Relaxed crystal structures

CuTe (Cmcm), relaxed in r2SCAN:
{"group": "Cmcm", "cell": {"a": 3.159, "b": 14.89, "c": 4.201}, "sites": [["Cu", "4c", 0, 0.959, 0.25], ["Te", "4c", 0, 0.1373, 0.25]]}

CuTe (Pmmn), relaxed in PBEsol:
{"group": "Pmmn", "origin": 2, "cell": {"a": 3.183, "b": 3.949, "c": 7.006}, "sites": [["Cu", "2b", 0.25, 0.75, 0.463], ["Te", "2a", 0.25, 0.25, 0.2262]]}

CuTe (Pmmn), relaxed in r2SCAN:
{"group": "Pmmn", "origin": 2, "cell": {"a": 3.29, "b": 3.975, "c": 7.377}, "sites": [["Cu", "2a", 0.25, 0.25, 0.0312], ["Te", "2b", 0.25, 0.75, 0.2567]]}
